Relaxed surfaces of NiTiCu2O4 (P2/c)

Miller indices refer to the conventional cell with roughly a = 6.0 Å, b = 6.0 Å, c = 5.2 Å, beta = 106.9°. A slab's termination, or an adsorbate's site, needn't be the most stable one. Unless it was free, the lattice is the bulk crystal's, which may come from another functional.

A (100) slab (16 Cu, 8 Ni, 32 O and 8 Ti atoms), relaxed in r2SCAN+U with the first 32 atoms held:
64
Lattice="5.1786 0 0 0 12.0472 0 0 0 26.1876" pbc="T T F"
Cu 2.06 0.765 10.276
Cu 4.65 2.317 10.276
Cu 2.06 3.706 10.276
Cu 4.65 5.258 10.276
Cu 2.06 6.789 10.276
Cu 4.65 8.341 10.276
Cu 2.06 9.73 10.276
Cu 4.65 11.282 10.276
O 1.997 0.801 12.094
O 4.676 2.339 12.117
O 2.087 3.685 12.117
O 4.586 5.223 12.094
O 1.997 6.825 12.094
O 4.676 8.363 12.117
O 2.087 9.708 12.117
O 4.586 11.246 12.094
Ni 3.767 0.769 13.148
Ti 1.178 2.16 13.148
Ti 3.767 3.863 13.148
Ni 1.178 5.255 13.148
Ni 3.767 6.792 13.148
Ti 1.178 8.184 13.148
Ti 3.767 9.887 13.148
Ni 1.178 11.279 13.148
O 0.358 0.801 14.201
O 2.858 2.339 14.179
O 0.269 3.685 14.179
O 2.948 5.223 14.201
O 0.358 6.825 14.201
O 2.858 8.363 14.179
O 0.269 9.708 14.179
O 2.948 11.246 14.201
O 3.731 3.656 6.433
O 1.155 5.275 6.413
O 3.733 9.68 6.431
O 1.156 11.299 6.413
O 1.274 2.348 6.53
O 1.274 8.372 6.529
Ti 0.273 3.874 7.123
Ti 0.274 9.898 7.123
Ni 2.887 5.251 7.441
Ni 2.887 11.275 7.442
Ni 0.433 0.758 7.535
Ni 0.434 6.782 7.537
Ti 2.797 2.486 7.641
Ti 2.798 8.509 7.638
O 2.219 0.807 8.44
O 4.591 2.278 8.427
O 4.648 5.234 8.427
O 2.221 6.831 8.439
O 4.592 8.303 8.427
O 4.649 11.258 8.427
O 1.92 3.844 8.503
O 1.923 9.866 8.502
Cu 3.41 5.657 15.942
Cu 3.413 11.679 15.942
Cu 0.159 1.13 16.026
Cu 3.143 2.172 16.039
Cu 5.163 3.518 16.023
Cu 0.158 7.153 16.026
Cu 3.142 8.196 16.039
Cu 5.163 9.541 16.023
O 4.541 2.26 17.275
O 4.54 8.284 17.274

A (100) slab (16 Cu, 8 Ni, 32 O and 8 Ti atoms), relaxed in r2SCAN+U with the first 22 atoms held:
64
Lattice="5.1786 0 0 0 12.0472 0 0 0 26.1876" pbc="T T F"
O 3.731 3.656 6.433
O 1.155 5.275 6.413
O 3.733 9.68 6.431
O 1.156 11.299 6.413
O 1.274 2.348 6.53
O 1.274 8.372 6.529
Ti 0.273 3.874 7.123
Ti 0.274 9.898 7.123
Ni 2.887 5.251 7.441
Ni 2.887 11.275 7.442
Ni 0.433 0.758 7.535
Ni 0.434 6.782 7.537
Ti 2.797 2.486 7.641
Ti 2.798 8.509 7.638
O 2.219 0.807 8.44
O 4.591 2.278 8.427
O 4.648 5.234 8.427
O 2.221 6.831 8.438
O 4.592 8.303 8.427
O 4.649 11.258 8.427
O 1.92 3.844 8.503
O 1.923 9.866 8.502
Cu 4.615 5.246 10.248
Cu 4.616 11.27 10.248
Cu 2.18 0.759 10.271
Cu 4.615 2.265 10.269
Cu 1.98 3.791 10.325
Cu 2.182 6.783 10.27
Cu 4.615 8.289 10.269
Cu 1.981 9.814 10.324
O 2.019 0.797 12.087
O 4.677 2.318 12.121
O 2.085 3.677 12.137
O 4.595 5.205 12.076
O 2.019 6.821 12.086
O 4.677 8.342 12.121
O 2.085 9.701 12.137
O 4.595 11.229 12.076
Ni 3.783 0.747 13.138
Ti 3.778 3.85 13.144
Ni 3.783 6.77 13.138
Ti 3.779 9.873 13.144
Ti 1.188 2.147 13.152
Ni 1.194 5.248 13.155
Ti 1.188 8.17 13.151
Ni 1.194 11.272 13.155
O 0.417 0.76 14.223
O 2.825 2.326 14.184
O 0.287 3.713 14.175
O 2.959 5.191 14.202
O 0.417 6.783 14.223
O 2.825 8.349 14.184
O 0.287 9.737 14.174
O 2.959 11.215 14.202
Cu 3.431 5.661 15.933
Cu 3.432 11.684 15.933
Cu 0.179 1.124 16.033
Cu 3.16 2.165 16.033
Cu 5.175 3.515 16.013
Cu 0.179 7.147 16.032
Cu 3.16 8.189 16.032
Cu 5.176 9.539 16.013
O 4.556 2.261 17.267
O 4.556 8.284 17.267

A (100) slab with CO added as an adsorbate (1 C, 16 Cu, 8 Ni, 33 O and 8 Ti atoms), relaxed in r2SCAN+U with the first 22 atoms held:
66
Lattice="5.1786 0 0 0 12.0472 0 0 0 26.1876" pbc="T T F"
O 3.731 3.656 6.433
O 1.155 5.275 6.413
O 3.733 9.68 6.431
O 1.156 11.299 6.413
O 1.274 2.348 6.53
O 1.274 8.372 6.529
Ti 0.273 3.874 7.123
Ti 0.274 9.898 7.123
Ni 2.887 5.251 7.441
Ni 2.887 11.275 7.442
Ni 0.433 0.758 7.535
Ni 0.434 6.782 7.537
Ti 2.797 2.486 7.641
Ti 2.798 8.509 7.638
O 2.219 0.807 8.44
O 4.591 2.278 8.427
O 4.648 5.234 8.427
O 2.221 6.831 8.438
O 4.592 8.303 8.427
O 4.649 11.258 8.427
O 1.92 3.844 8.503
O 1.923 9.866 8.502
Cu 4.6 11.279 10.225
Cu 2.18 0.802 10.258
Cu 4.623 2.287 10.267
Cu 1.964 3.827 10.345
Cu 4.638 5.254 10.266
Cu 2.163 6.759 10.293
Cu 4.618 8.261 10.27
Cu 1.982 9.771 10.305
O 4.581 11.238 12.03
O 2.011 0.841 12.057
O 4.676 2.35 12.119
O 4.618 5.21 12.119
O 2.006 6.795 12.132
O 4.674 8.315 12.122
O 2.086 9.663 12.1
O 2.076 3.718 12.178
Ni 1.199 11.266 13.048
Ni 3.772 0.749 13.099
Ti 3.777 3.836 13.107
Ti 3.784 9.878 13.095
Ti 1.183 2.129 13.211
Ni 3.776 6.784 13.183
Ti 1.186 8.173 13.181
Ni 1.196 5.252 13.27
O 0.389 0.696 14.149
O 0.3 9.766 14.106
O 2.94 11.236 14.118
O 2.821 2.3 14.188
O 0.273 3.649 14.246
O 2.821 8.397 14.191
O 3.012 5.197 14.277
O 0.379 6.833 14.306
Cu 3.833 5.287 15.912
Cu 0.123 0.633 16.008
Cu 3.121 1.851 15.997
Cu 0.023 3.069 16.027
Cu 0.045 7.464 16.045
Cu 3.152 8.719 16.018
Cu 0.163 9.915 16.01
Cu 3.121 11.315 15.987
O 4.515 1.8 17.232
O 4.556 8.735 17.24
C 4.628 5.331 17.493
O 5.13 5.342 18.515

A (100) slab with CO added as an adsorbate (1 C, 16 Cu, 8 Ni, 33 O and 8 Ti atoms), relaxed in r2SCAN+U with the first 10 atoms held:
66
Lattice="5.1786 0 0 0 12.0472 0 0 0 26.1876" pbc="T T F"
O 4.541 2.26 6.413
O 4.54 8.284 6.413
Cu 3.143 2.172 7.649
Cu 3.142 8.196 7.649
Cu 0.159 1.13 7.662
Cu 5.163 3.518 7.664
Cu 3.41 5.657 7.745
Cu 0.158 7.153 7.662
Cu 5.163 9.541 7.665
Cu 3.413 11.679 7.746
O 0.4 0.766 9.465
O 2.812 2.332 9.496
O 0.272 3.728 9.501
O 2.946 5.21 9.484
O 0.399 6.795 9.469
O 2.811 8.359 9.5
O 0.27 9.748 9.505
O 2.947 11.229 9.484
Ni 3.77 0.756 10.549
Ti 1.18 2.154 10.531
Ti 3.774 3.866 10.532
Ni 1.178 5.263 10.529
Ti 1.18 8.182 10.537
Ti 3.771 9.887 10.541
Ni 1.178 11.282 10.528
Ni 3.769 6.783 10.554
O 2.068 3.691 11.523
O 2.071 9.716 11.541
O 2.003 0.809 11.602
O 4.663 2.331 11.555
O 4.578 5.212 11.622
O 2.004 6.837 11.61
O 4.664 8.356 11.563
O 4.579 11.237 11.623
Cu 1.959 3.826 13.324
Cu 1.981 9.885 13.349
Cu 2.157 0.746 13.42
Cu 4.601 2.276 13.404
Cu 2.177 6.809 13.429
Cu 4.608 8.308 13.414
Cu 4.589 5.264 13.457
Cu 4.575 11.276 13.459
O 1.894 3.856 15.131
O 4.561 2.289 15.244
O 1.936 9.951 15.164
O 2.187 0.819 15.25
O 4.621 5.261 15.289
O 2.228 6.859 15.265
O 4.592 8.321 15.254
O 4.619 11.275 15.287
Ti 2.771 2.496 16.005
Ti 2.794 8.57 16.004
Ni 0.393 0.775 16.152
Ni 2.856 5.255 16.248
Ni 0.432 6.808 16.153
Ni 2.911 11.385 16.386
Ti 0.27 9.917 16.545
Ti 0.25 3.89 16.555
O 1.25 2.37 17.146
O 1.282 8.41 17.134
O 3.708 3.65 17.243
O 1.132 5.287 17.274
O 3.736 9.673 17.262
O 1.098 11.323 17.318
C 3.52 0.366 18.094
O 3.605 0.517 19.204

A (100) slab with CO added as an adsorbate (1 C, 16 Cu, 8 Ni, 33 O and 8 Ti atoms), relaxed in r2SCAN+U with the first 22 atoms held:
66
Lattice="5.1786 0 0 0 12.0472 0 0 0 26.1876" pbc="T T F"
O 3.731 3.656 6.433
O 1.155 5.275 6.413
O 3.733 9.68 6.431
O 1.156 11.299 6.413
O 1.274 2.348 6.53
O 1.274 8.372 6.529
Ti 0.273 3.874 7.123
Ti 0.274 9.898 7.123
Ni 2.887 5.251 7.441
Ni 2.887 11.275 7.442
Ni 0.433 0.758 7.535
Ni 0.434 6.782 7.537
Ti 2.797 2.486 7.641
Ti 2.798 8.509 7.638
O 2.219 0.807 8.44
O 4.591 2.278 8.427
O 4.648 5.234 8.427
O 2.221 6.831 8.438
O 4.592 8.303 8.427
O 4.649 11.258 8.427
O 1.92 3.844 8.503
O 1.923 9.866 8.502
Cu 4.616 11.282 10.235
Cu 2.182 0.766 10.264
Cu 4.606 2.303 10.268
Cu 1.991 3.809 10.341
Cu 4.616 5.229 10.265
Cu 2.188 6.759 10.275
Cu 4.611 8.279 10.259
Cu 1.992 9.828 10.316
O 2.018 0.8 12.072
O 4.663 2.358 12.117
O 4.594 5.194 12.112
O 2.029 6.811 12.1
O 4.674 8.34 12.104
O 2.091 9.713 12.121
O 4.606 11.242 12.053
O 2.087 3.698 12.168
Ni 3.783 0.77 13.116
Ti 1.154 2.136 13.137
Ni 3.8 6.774 13.13
Ti 1.194 8.196 13.101
Ti 3.826 9.898 13.129
Ni 1.197 11.281 13.117
Ti 3.762 3.867 13.235
Ni 1.19 5.236 13.201
O 0.371 0.771 14.192
O 2.808 2.304 14.179
O 0.277 3.67 14.227
O 0.424 6.82 14.225
O 2.82 8.419 14.175
O 0.273 9.706 14.168
O 2.999 11.244 14.175
O 2.962 5.218 14.278
Cu 3.004 6.363 15.75
Cu 3.22 1.802 15.928
Cu 0.124 2.974 15.944
Cu 0.136 7.426 15.941
Cu 3.279 8.729 15.97
Cu 2.517 11.374 15.973
Cu 0.438 0.455 16.194
Cu 0.533 9.997 16.185
O 4.588 1.745 17.131
O 4.683 8.67 17.139
C 1.267 11.299 17.465
O 1.377 11.274 18.624

A (100) slab (16 Cu, 8 Ni, 32 O and 8 Ti atoms), relaxed in r2SCAN+U with the first 22 atoms held:
64
Lattice="5.1786 0 0 0 12.0472 0 0 0 26.1876" pbc="T T F"
O 3.731 3.656 6.433
O 1.155 5.275 6.413
O 3.733 9.68 6.431
O 1.156 11.299 6.413
O 1.274 2.348 6.53
O 1.274 8.372 6.529
Ti 0.273 3.874 7.123
Ti 0.274 9.898 7.123
Ni 2.887 5.251 7.441
Ni 2.887 11.275 7.442
Ni 0.433 0.758 7.535
Ni 0.434 6.782 7.537
Ti 2.797 2.486 7.641
Ti 2.798 8.509 7.638
O 2.219 0.807 8.44
O 4.591 2.278 8.427
O 4.648 5.234 8.427
O 2.221 6.831 8.438
O 4.592 8.303 8.427
O 4.649 11.258 8.427
O 1.92 3.844 8.503
O 1.923 9.866 8.502
Cu 4.599 11.278 10.227
Cu 2.211 0.792 10.254
Cu 4.605 2.316 10.276
Cu 2.005 3.815 10.348
Cu 4.612 5.218 10.279
Cu 2.19 6.743 10.279
Cu 4.616 8.262 10.262
Cu 2.011 9.789 10.303
O 4.59 11.236 12.034
O 2.048 0.821 12.054
O 4.673 2.364 12.13
O 4.592 5.18 12.138
O 2.029 6.787 12.109
O 4.685 8.315 12.11
O 2.114 9.675 12.097
O 2.091 3.7 12.182
Ni 1.219 11.27 13.037
Ni 3.793 0.765 13.115
Ti 1.176 2.157 13.098
Ti 1.205 8.194 13.078
Ti 3.824 9.897 13.144
Ni 1.179 5.229 13.211
Ni 3.805 6.766 13.16
Ti 3.764 3.873 13.315
O 0.417 0.703 14.116
O 0.318 9.749 14.105
O 2.816 2.307 14.2
O 2.839 8.409 14.178
O 2.972 11.233 14.154
O 0.276 3.65 14.274
O 2.955 5.234 14.306
O 0.429 6.837 14.269
Cu 2.444 6.47 15.668
Cu 2.411 11.417 15.938
Cu 0.215 0.598 15.977
Cu 3.165 1.817 15.996
Cu 0.101 2.989 16.02
Cu 0.109 7.459 15.985
Cu 3.209 8.745 16.023
Cu 0.342 9.93 16.046
O 4.565 1.718 17.209
O 4.638 8.702 17.193

A (100) slab with H2O added as an adsorbate (16 Cu, 2 H, 8 Ni, 33 O and 8 Ti atoms, net moment 2 μB), relaxed in r2SCAN+U with the first 10 atoms held:
67
Lattice="5.1786 0 0 0 12.0472 0 0 0 26.1876" pbc="T T F"
O 4.541 2.26 6.413
O 4.54 8.284 6.413
Cu 3.143 2.172 7.649
Cu 3.142 8.196 7.649
Cu 0.159 1.13 7.662
Cu 5.163 3.518 7.664
Cu 3.41 5.657 7.745
Cu 0.158 7.153 7.662
Cu 5.163 9.541 7.665
Cu 3.413 11.679 7.746
O 0.396 0.765 9.465
O 2.809 2.329 9.495
O 0.268 3.727 9.502
O 2.943 5.211 9.483
O 0.398 6.799 9.472
O 2.808 8.355 9.502
O 0.272 9.744 9.506
O 2.941 11.229 9.482
Ti 1.173 2.153 10.528
Ti 3.769 3.863 10.532
Ni 1.174 5.266 10.529
Ti 3.769 9.885 10.529
Ni 1.176 11.28 10.53
Ni 3.765 0.757 10.552
Ni 3.765 6.783 10.553
Ti 1.178 8.178 10.55
O 2.063 3.695 11.51
O 2.07 9.714 11.54
O 1.998 0.81 11.601
O 4.658 2.333 11.563
O 4.572 5.214 11.62
O 2.001 6.833 11.622
O 4.662 8.356 11.567
O 4.577 11.235 11.612
Cu 1.894 3.715 13.304
Cu 1.988 9.842 13.349
Cu 2.144 0.784 13.42
Cu 4.57 2.31 13.422
Cu 2.204 6.773 13.441
Cu 4.614 8.33 13.421
Cu 4.607 11.278 13.443
Cu 4.534 5.306 13.452
O 1.756 3.679 15.085
O 1.947 9.891 15.164
O 2.187 0.849 15.253
O 4.515 2.34 15.274
O 4.582 5.347 15.287
O 2.27 6.833 15.283
O 4.605 8.355 15.265
O 4.653 11.288 15.269
Ni 0.391 0.818 16.116
Ti 2.744 2.529 16.071
Ti 2.822 8.546 16.068
Ni 0.443 6.837 16.164
Ni 2.974 5.398 16.261
Ni 2.899 11.342 16.279
Ti 0.267 3.938 16.512
Ti 0.285 9.949 16.547
O 1.184 2.41 17.208
O 3.688 3.885 17.183
O 1.292 5.304 17.161
O 1.279 8.43 17.163
O 3.758 9.706 17.273
O 1.116 11.373 17.32
O 3.43 0.833 17.755
H 2.579 0.692 18.214
H 4.141 0.743 18.404

A (100) slab with H2O added as an adsorbate (16 Cu, 2 H, 8 Ni, 33 O and 8 Ti atoms), relaxed in r2SCAN+U with the first 10 atoms held:
67
Lattice="5.1786 0 0 0 12.0472 0 0 0 26.1876" pbc="T T F"
O 4.541 2.26 6.413
O 4.54 8.284 6.413
Cu 3.143 2.172 7.649
Cu 3.142 8.196 7.649
Cu 0.159 1.13 7.662
Cu 5.163 3.518 7.664
Cu 3.41 5.657 7.745
Cu 0.158 7.153 7.662
Cu 5.163 9.541 7.665
Cu 3.413 11.679 7.746
O 0.402 0.764 9.465
O 2.818 2.334 9.5
O 0.275 3.721 9.507
O 2.956 5.199 9.486
O 0.41 6.788 9.466
O 2.817 8.349 9.499
O 0.279 9.74 9.502
O 2.947 11.226 9.48
Ti 1.182 2.155 10.526
Ni 1.187 5.253 10.532
Ti 1.184 8.171 10.544
Ti 3.776 9.879 10.521
Ni 1.182 11.278 10.526
Ni 3.773 0.753 10.55
Ti 3.774 3.859 10.552
Ni 3.777 6.774 10.55
O 2.074 3.685 11.546
O 2.075 9.708 11.528
O 2.006 0.805 11.596
O 4.669 2.326 11.564
O 4.59 5.211 11.623
O 2.013 6.827 11.61
O 4.668 8.349 11.563
O 4.582 11.228 11.607
Cu 1.978 9.839 13.332
Cu 2.161 0.768 13.411
Cu 4.6 2.284 13.416
Cu 1.98 3.762 13.361
Cu 2.186 6.787 13.429
Cu 4.618 8.296 13.415
Cu 4.613 11.256 13.437
Cu 4.616 5.254 13.456
O 1.927 9.89 15.142
O 2.209 0.815 15.24
O 1.938 3.775 15.179
O 4.559 2.292 15.261
O 4.653 5.251 15.285
O 2.242 6.833 15.268
O 4.603 8.302 15.26
O 4.654 11.246 15.263
Ti 2.807 8.535 16.007
Ni 0.415 0.766 16.105
Ti 2.812 2.441 16.132
Ni 2.88 5.227 16.236
Ni 0.449 6.795 16.161
Ni 2.904 11.301 16.271
Ti 0.281 9.913 16.549
Ti 0.273 3.883 16.552
O 1.292 8.404 17.145
O 1.21 2.339 17.194
O 3.738 3.685 17.279
O 1.16 5.273 17.278
O 3.751 9.666 17.254
O 1.124 11.333 17.319
O 3.434 0.771 17.752
H 2.592 0.613 18.226
H 4.163 0.762 18.39

A (100) slab with H2O added as an adsorbate (16 Cu, 2 H, 8 Ni, 33 O and 8 Ti atoms), relaxed in r2SCAN+U with the first 22 atoms held:
67
Lattice="5.1786 0 0 0 12.0472 0 0 0 26.1876" pbc="T T F"
O 3.731 3.656 6.433
O 1.155 5.275 6.413
O 3.733 9.68 6.431
O 1.156 11.299 6.413
O 1.274 2.348 6.53
O 1.274 8.372 6.529
Ti 0.273 3.874 7.123
Ti 0.274 9.898 7.123
Ni 2.887 5.251 7.441
Ni 2.887 11.275 7.442
Ni 0.433 0.758 7.535
Ni 0.434 6.782 7.537
Ti 2.797 2.486 7.641
Ti 2.798 8.509 7.638
O 2.219 0.807 8.44
O 4.591 2.278 8.427
O 4.648 5.234 8.427
O 2.221 6.831 8.438
O 4.592 8.303 8.427
O 4.649 11.258 8.427
O 1.92 3.844 8.503
O 1.923 9.866 8.502
Cu 4.619 5.243 10.248
Cu 4.622 11.277 10.249
Cu 2.184 0.758 10.271
Cu 4.625 2.269 10.271
Cu 1.992 3.797 10.328
Cu 2.193 6.778 10.268
Cu 4.616 8.301 10.265
Cu 1.98 9.838 10.323
O 2.027 0.801 12.087
O 4.693 2.325 12.126
O 2.11 3.683 12.144
O 4.606 5.2 12.078
O 2.036 6.818 12.082
O 4.68 8.359 12.112
O 2.083 9.722 12.133
O 4.605 11.236 12.078
Ni 3.794 0.753 13.14
Ti 3.802 3.853 13.15
Ni 3.795 6.776 13.139
Ti 1.193 8.183 13.119
Ti 1.206 2.142 13.158
Ni 1.22 5.248 13.157
Ti 3.787 9.887 13.154
Ni 1.195 11.272 13.166
O 2.826 8.365 14.149
O 0.425 0.761 14.23
O 2.844 2.326 14.19
O 0.314 3.711 14.174
O 2.998 5.207 14.239
O 0.42 6.786 14.177
O 0.28 9.731 14.2
O 2.96 11.232 14.2
Cu 3.51 11.575 15.944
Cu 3.188 2.149 16.032
Cu 0.061 3.448 16.001
Cu 3.217 5.435 16.037
Cu 0.131 7.139 15.953
Cu 3.102 8.239 15.981
Cu 0.19 1.074 16.054
Cu 5.154 9.513 16.057
O 4.585 2.242 17.283
O 4.474 8.186 17.273
O 3.389 5.775 17.911
H 3.83 6.666 17.971
H 3.933 5.127 18.376

A (100) slab with H2O added as an adsorbate (16 Cu, 2 H, 8 Ni, 33 O and 8 Ti atoms), relaxed in r2SCAN+U with the first 22 atoms held:
67
Lattice="5.1786 0 0 0 12.0472 0 0 0 26.1876" pbc="T T F"
O 3.731 3.656 6.433
O 1.155 5.275 6.413
O 3.733 9.68 6.431
O 1.156 11.299 6.413
O 1.274 2.348 6.53
O 1.274 8.372 6.529
Ti 0.273 3.874 7.123
Ti 0.274 9.898 7.123
Ni 2.887 5.251 7.441
Ni 2.887 11.275 7.442
Ni 0.433 0.758 7.535
Ni 0.434 6.782 7.537
Ti 2.797 2.486 7.641
Ti 2.798 8.509 7.638
O 2.219 0.807 8.44
O 4.591 2.278 8.427
O 4.648 5.234 8.427
O 2.221 6.831 8.438
O 4.592 8.303 8.427
O 4.649 11.258 8.427
O 1.92 3.844 8.503
O 1.923 9.866 8.502
Cu 4.608 5.249 10.248
Cu 4.631 11.266 10.249
Cu 2.191 0.75 10.272
Cu 4.617 2.257 10.268
Cu 1.987 3.782 10.321
Cu 2.187 6.778 10.269
Cu 4.626 8.284 10.268
Cu 1.993 9.809 10.327
O 2.038 0.784 12.089
O 4.681 2.305 12.12
O 2.092 3.666 12.129
O 4.588 5.201 12.078
O 2.027 6.807 12.083
O 4.695 8.334 12.119
O 2.109 9.694 12.143
O 4.622 11.215 12.08
Ni 3.8 0.735 13.142
Ti 1.197 2.137 13.143
Ti 3.781 3.842 13.147
Ni 1.192 5.248 13.137
Ti 3.805 9.863 13.136
Ni 3.787 6.755 13.151
Ti 1.204 8.158 13.156
Ni 1.219 11.258 13.168
O 0.299 3.705 14.145
O 0.433 0.75 14.222
O 2.837 2.324 14.184
O 2.923 5.169 14.216
O 0.416 6.817 14.233
O 2.864 8.303 14.164
O 0.326 9.704 14.187
O 2.984 11.196 14.213
Cu 3.373 11.795 15.931
Cu 0.201 1.126 16.033
Cu 3.224 2.255 16.03
Cu 0.133 3.531 16.003
Cu 3.193 5.374 16.023
Cu 0.124 6.478 16.007
Cu 3.069 8.44 15.985
Cu 5.102 9.677 15.99
O 4.628 2.303 17.265
O 3.967 9.254 17.427
O 4.242 5.982 17.486
H 4.567 5.248 18.023
H 4.325 8.62 18.06

A (100) slab with H2O added as an adsorbate (16 Cu, 2 H, 8 Ni, 33 O and 8 Ti atoms, net moment 2 μB), relaxed in r2SCAN+U with the first 10 atoms held:
67
Lattice="5.1786 0 0 0 12.0472 0 0 0 26.1876" pbc="T T F"
O 4.541 2.26 6.413
O 4.54 8.284 6.413
Cu 3.143 2.172 7.649
Cu 3.142 8.196 7.649
Cu 0.159 1.13 7.662
Cu 5.163 3.518 7.664
Cu 3.41 5.657 7.745
Cu 0.158 7.153 7.662
Cu 5.163 9.541 7.665
Cu 3.413 11.679 7.746
O 0.4 0.762 9.464
O 2.814 2.329 9.494
O 0.274 3.729 9.5
O 2.946 5.211 9.484
O 0.4 6.795 9.471
O 2.811 8.355 9.503
O 0.273 9.744 9.508
O 2.948 11.224 9.484
Ni 3.77 0.752 10.549
Ti 1.181 2.15 10.526
Ti 3.775 3.865 10.529
Ni 1.178 5.264 10.529
Ti 1.182 8.177 10.543
Ti 3.773 9.885 10.543
Ni 1.18 11.278 10.531
Ni 3.768 6.781 10.556
O 2.067 3.691 11.51
O 2.071 9.712 11.544
O 2.004 0.808 11.602
O 4.662 2.331 11.551
O 4.576 5.21 11.624
O 2.003 6.833 11.62
O 4.664 8.352 11.567
O 4.58 11.234 11.624
Cu 1.927 3.754 13.306
Cu 2.16 0.762 13.421
Cu 4.603 2.302 13.402
Cu 2.194 6.773 13.439
Cu 4.601 8.313 13.418
Cu 1.976 9.858 13.353
Cu 4.568 5.283 13.46
Cu 4.583 11.272 13.461
O 1.831 3.762 15.096
O 4.574 2.326 15.244
O 1.913 9.901 15.168
O 2.2 0.826 15.255
O 4.613 5.302 15.296
O 2.251 6.819 15.281
O 4.579 8.324 15.259
O 4.616 11.274 15.289
Ti 2.793 2.514 15.999
Ti 2.786 8.538 16.039
Ni 0.401 0.804 16.138
Ni 0.439 6.806 16.15
Ni 2.949 5.324 16.266
Ni 2.864 11.326 16.34
Ti 0.298 3.901 16.543
Ti 0.247 9.913 16.538
O 1.258 8.399 17.146
O 1.279 2.387 17.183
O 3.728 3.771 17.205
O 1.245 5.288 17.221
O 3.726 9.659 17.274
O 1.043 11.33 17.349
O 3.696 0.628 17.778
H 4.448 0.211 18.241
H 3.041 0.912 18.435

A (100) slab with H2O added as an adsorbate (16 Cu, 2 H, 8 Ni, 33 O and 8 Ti atoms, net moment 2 μB), relaxed in r2SCAN+U with the first 10 atoms held:
67
Lattice="5.1786 0 0 0 12.0472 0 0 0 26.1876" pbc="T T F"
O 4.541 2.26 6.413
O 4.54 8.284 6.413
Cu 3.143 2.172 7.649
Cu 3.142 8.196 7.649
Cu 0.159 1.13 7.662
Cu 5.163 3.518 7.664
Cu 3.41 5.657 7.745
Cu 0.158 7.153 7.662
Cu 5.163 9.541 7.665
Cu 3.413 11.679 7.746
O 0.395 0.778 9.478
O 2.804 2.326 9.507
O 0.27 3.71 9.513
O 2.941 5.19 9.48
O 0.402 6.777 9.457
O 2.813 8.351 9.489
O 0.274 9.755 9.498
O 2.945 11.24 9.484
Ti 3.763 3.85 10.545
Ni 1.18 5.241 10.531
Ni 3.766 6.771 10.536
Ti 1.178 8.167 10.507
Ti 3.779 9.894 10.524
Ni 1.175 11.297 10.528
Ni 3.76 0.76 10.566
Ti 1.179 2.153 10.567
O 4.658 8.347 11.549
O 2.068 9.718 11.485
O 1.996 0.806 11.647
O 4.658 2.329 11.573
O 2.075 3.682 11.569
O 4.581 5.216 11.601
O 1.999 6.83 11.588
O 4.57 11.233 11.633
Cu 1.847 9.79 13.258
Cu 4.617 2.318 13.426
Cu 2.01 3.699 13.4
Cu 4.604 5.267 13.429
Cu 2.121 6.75 13.404
Cu 4.519 8.245 13.394
Cu 2.135 0.735 13.485
Cu 4.537 11.363 13.467
O 1.569 9.681 15.01
O 1.98 3.674 15.215
O 4.632 5.268 15.245
O 2.141 6.812 15.243
O 2.183 0.746 15.329
O 4.577 2.349 15.251
O 4.431 8.301 15.263
O 4.551 11.309 15.32
Ti 2.581 8.515 15.939
Ni 2.865 5.189 16.19
Ni 0.358 6.753 16.165
Ni 2.901 11.316 16.241
Ni 0.335 0.855 16.296
Ti 2.909 2.329 16.371
Ti 0.054 9.782 16.365
Ti 0.329 3.863 16.491
O 1.157 5.295 17.239
O 1.133 8.421 17.155
O 3.57 9.758 17.152
O 1.227 11.246 17.244
O 1.248 2.394 17.29
O 3.786 3.754 17.28
O 3.896 1.041 17.553
H 1.427 11.217 18.186
H 4.189 1.468 18.367

A (100) slab with H2O added as an adsorbate (16 Cu, 2 H, 8 Ni, 33 O and 8 Ti atoms), relaxed in r2SCAN+U with the first 10 atoms held:
67
Lattice="5.1786 0 0 0 12.0472 0 0 0 26.1876" pbc="T T F"
O 4.541 2.26 6.413
O 4.54 8.284 6.413
Cu 3.143 2.172 7.649
Cu 3.142 8.196 7.649
Cu 0.159 1.13 7.662
Cu 5.163 3.518 7.664
Cu 3.41 5.657 7.745
Cu 0.158 7.153 7.662
Cu 5.163 9.541 7.665
Cu 3.413 11.679 7.746
O 0.391 0.767 9.468
O 2.802 2.332 9.497
O 0.265 3.723 9.506
O 2.939 5.199 9.481
O 0.4 6.789 9.465
O 2.807 8.358 9.496
O 0.269 9.746 9.504
O 2.938 11.228 9.481
Ti 1.172 2.158 10.536
Ti 3.759 3.858 10.547
Ni 1.176 5.251 10.532
Ni 3.765 6.775 10.541
Ti 1.175 8.177 10.529
Ti 3.765 9.889 10.527
Ni 1.173 11.283 10.528
Ni 3.759 0.757 10.553
O 2.068 9.711 11.536
O 1.992 0.804 11.603
O 4.654 2.328 11.555
O 2.067 3.684 11.553
O 4.577 5.216 11.611
O 2.001 6.831 11.599
O 4.657 8.348 11.552
O 4.574 11.235 11.616
Cu 1.975 9.858 13.34
Cu 2.057 0.764 13.429
Cu 4.603 2.309 13.406
Cu 1.971 3.714 13.376
Cu 4.583 5.255 13.442
Cu 2.154 6.776 13.414
Cu 4.569 8.276 13.395
Cu 4.623 11.29 13.446
O 4.533 2.332 15.232
O 1.92 3.707 15.193
O 1.875 9.873 15.156
O 2.079 0.8 15.253
O 4.607 5.254 15.265
O 2.186 6.819 15.251
O 4.536 8.309 15.251
O 4.648 11.213 15.282
Ti 2.684 8.488 16.019
Ti 2.812 2.346 16.235
Ni 2.84 5.175 16.21
Ni 0.39 6.738 16.155
Ni 0.3 0.82 16.255
Ni 2.868 11.338 16.295
Ti 0.101 9.777 16.397
Ti 0.26 3.841 16.518
O 1.199 8.381 17.148
O 1.128 5.265 17.249
O 3.716 0.805 17.338
O 1.198 2.364 17.258
O 3.728 3.685 17.277
O 3.685 9.611 17.266
O 1.102 11.253 17.371
H 3.778 0.901 18.291
H 1.232 11.248 18.322
